Relaxed surfaces of Sc2Te3 (R-3)

Miller indices refer to the conventional cell with roughly a = 7.1 Å, c = 20.6 Å. A slab's termination, or an adsorbate's site, needn't be the most stable one. Unless it was free, the lattice is the bulk crystal's, which may come from another functional.

A (11-23) slab (24 Sc and 36 Te atoms), relaxed in r2SCAN:
60
Lattice="12.4474 0 0 -4.1491 15.4509 0 0 0 24.4428" pbc="T T F"
Te 8.282 9.334 8.025
Te 10.384 1.546 8.338
Te 0.099 9.198 8.646
Te 2.163 1.392 8.659
Te 6.124 1.438 8.657
Te 4.113 9.1 8.672
Sc 4.098 3.355 9.153
Sc 2.195 11.195 9.23
Sc -0.036 3.134 9.278
Sc 8.377 3.148 9.294
Te 1.999 5.33 9.288
Te 6.256 5.335 9.261
Te 10.417 5.358 9.26
Sc -2.119 10.957 9.312
Sc 6.202 11.014 9.316
Te -0.064 13.022 9.279
Te 8.309 12.998 9.274
Te 4.269 13.101 9.321
Sc 8.343 7.106 9.61
Sc 4.176 0.18 10.368
Sc 2.074 8.114 10.364
Te 4.159 2.893 12.003
Te 2.104 10.613 12.017
Te -0.036 2.906 12.089
Te 8.328 2.987 12.123
Te -2.132 10.631 12.106
Te 6.258 10.68 12.124
Sc 8.29 12.854 12.091
Sc 2.004 4.99 12.228
Sc 6.224 5.014 12.221
Sc 10.443 5.038 12.215
Sc 4.149 12.739 12.221
Te 4.12 7.041 12.32
Te -2.017 14.847 12.336
Te 2.04 14.799 12.319
Te 0.036 7.122 12.354
Te 8.289 7.135 12.44
Sc 0.008 12.624 12.351
Te 6.194 14.866 12.425
Sc 10.373 1.914 14.079
Sc 8.272 9.848 14.075
Sc 4.104 2.922 14.833
Sc 4.071 6.88 15.148
Te 4.029 12.377 15.122
Sc -2.03 14.522 15.131
Sc 2.096 14.465 15.127
Te 2.031 4.669 15.182
Te 6.191 4.693 15.181
Te 10.448 4.698 15.154
Sc 0.036 6.894 15.165
Te -0.011 12.48 15.169
Te 8.362 12.457 15.164
Sc 6.104 14.283 15.213
Sc 8.349 6.673 15.29
Te -0.099 0.83 15.797
Te 8.335 0.928 15.77
Te -2.163 8.636 15.784
Te 6.323 8.59 15.786
Te 2.063 8.482 16.104
Te 4.166 0.694 16.418

A (11-23) slab with CO added as an adsorbate (1 C, 1 O, 24 Sc and 36 Te atoms), relaxed in r2SCAN with the first 39 atoms held:
62
Lattice="12.4474 0 0 -4.1491 15.4509 0 0 0 24.4428" pbc="T T F"
Te 8.282 9.334 6.775
Te 10.384 1.546 7.088
Te 2.163 1.392 7.409
Te 6.124 1.438 7.407
Te 4.113 9.1 7.422
Te 0.099 9.198 7.396
Sc 4.098 3.355 7.903
Sc -0.036 3.134 8.028
Sc 8.377 3.148 8.044
Te 1.999 5.33 8.038
Te 6.256 5.335 8.011
Te 10.417 5.358 8.01
Sc 2.195 11.195 7.98
Te -0.064 13.022 8.029
Te 8.309 12.998 8.024
Sc -2.119 10.957 8.062
Sc 6.202 11.014 8.066
Te 4.269 13.101 8.071
Sc 8.343 7.106 8.36
Sc 4.176 0.18 9.118
Sc 2.074 8.114 9.114
Te -0.036 2.906 10.839
Te 4.159 2.893 10.753
Te 2.104 10.613 10.767
Sc 8.29 12.854 10.841
Te 8.328 2.987 10.873
Te -2.132 10.631 10.856
Te 6.258 10.68 10.874
Sc 2.004 4.99 10.978
Sc 6.224 5.014 10.971
Sc 10.443 5.038 10.965
Sc 4.149 12.739 10.971
Te 4.12 7.041 11.07
Te 0.036 7.122 11.104
Sc 0.008 12.624 11.101
Te -2.017 14.847 11.086
Te 2.04 14.799 11.069
Te 8.289 7.135 11.19
Te 6.194 14.866 11.175
Sc 10.375 1.883 12.827
Sc 8.272 9.843 12.824
Sc 4.105 2.924 13.58
Te 2.029 4.665 13.931
Te 6.192 4.692 13.932
Te 10.447 4.69 13.902
Sc 0.032 6.886 13.915
Sc 4.071 6.877 13.899
Te 4.003 12.36 13.879
Te -0.016 12.474 13.919
Te 8.373 12.45 13.916
Sc -2.026 14.518 13.879
Sc 2.086 14.459 13.876
Sc 8.355 6.67 14.04
Sc 6.09 14.251 14.002
Te 8.328 0.932 14.539
Te -2.161 8.635 14.533
Te 6.324 8.585 14.536
Te -0.087 0.843 14.551
Te 2.06 8.468 14.867
Te 4.165 0.694 15.167
C 6.157 14.306 16.353
O 6.178 14.362 17.481

A (11-23) slab (24 Sc and 36 Te atoms), relaxed in HSE06+D4 with the first 39 atoms held:
60
Lattice="12.4474 0 0 -4.1491 15.4509 0 0 0 24.4428" pbc="T T F"
Te 8.282 9.334 6.775
Te 10.384 1.546 7.088
Te 2.163 1.392 7.409
Te 6.124 1.438 7.407
Te 4.113 9.1 7.422
Te 0.099 9.198 7.396
Sc 4.098 3.355 7.903
Sc -0.036 3.134 8.028
Sc 8.377 3.148 8.044
Te 1.999 5.33 8.038
Te 6.256 5.335 8.011
Te 10.417 5.358 8.01
Sc 2.195 11.195 7.98
Te -0.064 13.022 8.029
Te 8.309 12.998 8.024
Sc -2.119 10.957 8.062
Sc 6.202 11.014 8.066
Te 4.269 13.101 8.071
Sc 8.343 7.106 8.36
Sc 4.176 0.18 9.118
Sc 2.074 8.114 9.114
Te -0.036 2.906 10.839
Te 4.159 2.893 10.753
Te 2.104 10.613 10.767
Sc 8.29 12.854 10.841
Te 8.328 2.987 10.873
Te -2.132 10.631 10.856
Te 6.258 10.68 10.874
Sc 2.004 4.99 10.978
Sc 6.224 5.014 10.971
Sc 10.443 5.038 10.965
Sc 4.149 12.739 10.971
Te 4.12 7.041 11.07
Te 0.036 7.122 11.104
Sc 0.008 12.624 11.101
Te -2.017 14.847 11.086
Te 2.04 14.799 11.069
Te 8.289 7.135 11.19
Te 6.194 14.866 11.175
Sc 10.378 1.899 12.779
Sc 8.275 9.837 12.776
Sc 4.104 2.924 13.547
Te 4.03 12.362 13.832
Sc 2.099 14.445 13.845
Sc -2.03 14.5 13.848
Te 2.028 4.657 13.893
Te 6.191 4.689 13.886
Te 10.45 4.691 13.859
Sc 0.037 6.88 13.88
Sc 4.065 6.866 13.862
Te -0.012 12.468 13.894
Te 8.357 12.452 13.852
Sc 6.097 14.274 13.936
Sc 8.353 6.663 14.013
Te 8.327 0.921 14.437
Te -0.096 0.811 14.475
Te -2.164 8.622 14.461
Te 6.325 8.57 14.452
Te 2.061 8.502 14.716
Te 4.168 0.681 15.085

A (11-23) slab with CO added as an adsorbate (1 C, 1 O, 24 Sc and 36 Te atoms), relaxed in HSE06+D4 with the first 39 atoms held:
62
Lattice="12.4474 0 0 -4.1491 15.4509 0 0 0 24.4428" pbc="T T F"
Te 8.282 9.334 6.775
Te 10.384 1.546 7.088
Te 2.163 1.392 7.409
Te 6.124 1.438 7.407
Te 4.113 9.1 7.422
Te 0.099 9.198 7.396
Sc 4.098 3.355 7.903
Sc -0.036 3.134 8.028
Sc 8.377 3.148 8.044
Te 1.999 5.33 8.038
Te 6.256 5.335 8.011
Te 10.417 5.358 8.01
Sc 2.195 11.195 7.98
Te -0.064 13.022 8.029
Te 8.309 12.998 8.024
Sc -2.119 10.957 8.062
Sc 6.202 11.014 8.066
Te 4.269 13.101 8.071
Sc 8.343 7.106 8.36
Sc 4.176 0.18 9.118
Sc 2.074 8.114 9.114
Te -0.036 2.906 10.839
Te 4.159 2.893 10.753
Te 2.104 10.613 10.767
Sc 8.29 12.854 10.841
Te 8.328 2.987 10.873
Te -2.132 10.631 10.856
Te 6.258 10.68 10.874
Sc 2.004 4.99 10.978
Sc 6.224 5.014 10.971
Sc 10.443 5.038 10.965
Sc 4.149 12.739 10.971
Te 4.12 7.041 11.07
Te 0.036 7.122 11.104
Sc 0.008 12.624 11.101
Te -2.017 14.847 11.086
Te 2.04 14.799 11.069
Te 8.289 7.135 11.19
Te 6.194 14.866 11.175
Sc 10.378 1.872 12.788
Sc 8.274 9.836 12.779
Sc 4.104 2.925 13.545
Te 4.008 12.351 13.842
Sc 2.089 14.441 13.845
Sc -2.027 14.499 13.848
Te 2.027 4.653 13.891
Te 6.191 4.689 13.887
Te 10.447 4.683 13.861
Sc 0.033 6.873 13.88
Sc 4.065 6.864 13.864
Te 8.367 12.447 13.861
Te -0.016 12.465 13.895
Sc 8.357 6.661 14.012
Sc 6.088 14.246 13.958
Te -0.083 0.825 14.485
Te 8.32 0.923 14.46
Te -2.161 8.62 14.462
Te 6.325 8.567 14.457
Te 2.057 8.481 14.747
Te 4.166 0.684 15.087
C 6.149 14.319 16.312
O 6.164 14.384 17.433
